Relaxed structures: P63/mmc Ru(0001) on Pm-3m MgPd(100)

5 cells of Ru(0001) on 3 of MgPd(100), with [1-100] along [011]; the film is strained by −1.2% and −5.0% in the plane and +1.6% along its normal. The learned potential PET-MAD placed the film on the substrate, for up to three pairs of terminations. DFT then relaxed up to 6 Å on each side of the interface, with the rest of the substrate held and the rest of the film rigid, and the same atoms of each slab alone.

The interface (Mg12Pd12Ru30), relaxed in r2SCAN+rVV10:
54
Lattice="3.1422 3.1422 0 -6.2844 3.1422 0 0 0 38.4" pbc="T T F"
Mg -0.002 0.003 7.337
Mg -3.144 3.145 7.337
Mg -0.002 3.145 7.337
Pd -1.57 1.572 8.801
Pd 1.572 1.573 8.801
Pd -1.57 4.715 8.801
Mg 0.002 0.001 10.412
Mg -3.14 3.143 10.412
Mg 0.002 3.143 10.412
Pd -1.57 1.571 11.968
Pd 1.572 1.571 11.968
Pd -1.57 4.714 11.968
Mg 0.01 0.01 13.523
Mg -3.144 3.138 13.52
Mg -0.003 3.139 13.52
Pd -1.58 1.562 15.074
Pd -4.689 4.736 15.074
Pd -1.58 4.704 15.074
Mg -3.165 3.132 16.666
Mg -0.012 3.119 16.66
Mg -6.235 3.187 16.682
Pd -1.615 1.56 18.105
Pd 1.641 1.651 18.104
Pd -1.573 4.663 18.105
Ru -3.557 2.082 20.42
Ru -1.051 2.719 20.417
Ru 1.468 3.308 20.417
Ru -5.464 3.951 20.441
Ru -2.968 4.601 20.418
Ru -2.118 1.645 22.512
Ru 0.386 2.27 22.515
Ru -4.009 3.522 22.515
Ru -1.492 4.16 22.512
Ru -3.389 6.032 22.532
Ru -3.581 2.064 24.677
Ru -1.072 2.697 24.676
Ru 1.444 3.327 24.671
Ru -5.467 3.954 24.674
Ru -2.952 4.58 24.67
Ru -2.13 1.633 26.865
Ru 0.383 2.262 26.865
Ru -4.016 3.519 26.865
Ru -1.502 4.147 26.865
Ru -3.387 6.032 26.865
Ru -3.582 2.064 29.037
Ru -1.068 2.693 29.037
Ru 1.445 3.321 29.037
Ru -5.467 3.95 29.037
Ru -2.954 4.578 29.037
Ru -2.134 1.628 31.135
Ru 0.38 2.256 31.135
Ru -4.019 3.513 31.135
Ru -1.505 4.141 31.135
Ru -3.391 6.027 31.135

The strained slab of P63/mmc Ru(0001) alone (Ru30), relaxed in r2SCAN+rVV10:
30
Lattice="3.1422 3.1422 0 -6.2844 3.1422 0 0 0 24" pbc="T T F"
Ru -3.573 2.075 6.634
Ru -1.059 2.703 6.634
Ru 1.454 3.332 6.634
Ru -5.458 3.96 6.634
Ru -2.945 4.588 6.634
Ru -2.124 1.636 8.732
Ru 0.39 2.265 8.732
Ru -4.009 3.521 8.732
Ru -1.496 4.15 8.732
Ru -3.381 6.035 8.732
Ru -3.575 2.069 10.89
Ru -1.061 2.697 10.89
Ru 1.452 3.325 10.89
Ru -5.46 3.954 10.89
Ru -2.946 4.582 10.89
Ru -2.124 1.64 13.075
Ru 0.39 2.269 13.075
Ru -4.009 3.525 13.075
Ru -1.495 4.154 13.075
Ru -3.381 6.039 13.075
Ru -3.575 2.071 15.247
Ru -1.062 2.7 15.247
Ru 1.452 3.328 15.247
Ru -5.461 3.957 15.247
Ru -2.947 4.585 15.247
Ru -2.127 1.634 17.345
Ru 0.386 2.263 17.345
Ru -4.013 3.52 17.345
Ru -1.499 4.148 17.345
Ru -3.384 6.033 17.345

The interface (Mg12Pd12Ru30), relaxed in r2SCAN+rVV10:
54
Lattice="3.1422 3.1422 0 -6.2844 3.1422 0 0 0 38.4" pbc="T T F"
Pd -1.572 1.571 7.233
Pd 1.57 1.571 7.233
Pd -1.572 4.713 7.233
Mg -3.143 3.142 8.627
Mg -0.001 3.142 8.627
Mg 3.141 3.142 8.627
Pd -1.57 1.572 10.233
Pd 1.572 1.572 10.233
Pd -1.57 4.714 10.233
Mg -3.144 3.142 11.765
Mg -0.001 3.142 11.765
Mg 3.141 3.142 11.765
Pd -1.57 1.574 13.317
Pd 1.567 1.57 13.319
Pd -1.572 4.715 13.317
Mg -3.141 3.146 14.913
Mg 3.133 3.136 14.914
Mg 0.006 3.152 14.914
Pd -1.557 1.591 16.478
Pd 1.551 1.554 16.478
Pd -1.568 4.72 16.478
Mg -3.138 3.162 18.106
Mg 0.038 3.181 18.108
Mg -3.18 6.245 18.113
Ru 1.562 3.265 20.54
Ru -5.324 3.905 20.527
Ru -2.82 4.521 20.535
Ru -3.46 1.974 20.551
Ru -0.972 2.621 20.558
Ru -3.893 3.45 22.646
Ru -3.264 5.965 22.64
Ru -2.016 1.558 22.668
Ru 0.503 2.192 22.651
Ru -1.387 4.073 22.664
Ru -3.469 1.997 24.804
Ru -0.951 2.622 24.804
Ru 1.565 3.247 24.806
Ru -5.352 3.877 24.806
Ru -2.842 4.51 24.807
Ru -2.013 1.559 26.996
Ru 0.501 2.188 26.996
Ru -3.898 3.445 26.996
Ru -1.384 4.073 26.996
Ru -3.27 5.958 26.996
Ru -3.464 1.99 29.167
Ru -0.951 2.619 29.167
Ru 1.563 3.247 29.167
Ru -5.35 3.876 29.167
Ru -2.836 4.504 29.167
Ru -2.016 1.554 31.265
Ru 0.497 2.182 31.265
Ru -3.902 3.439 31.265
Ru -1.388 4.067 31.265
Ru -3.273 5.953 31.265
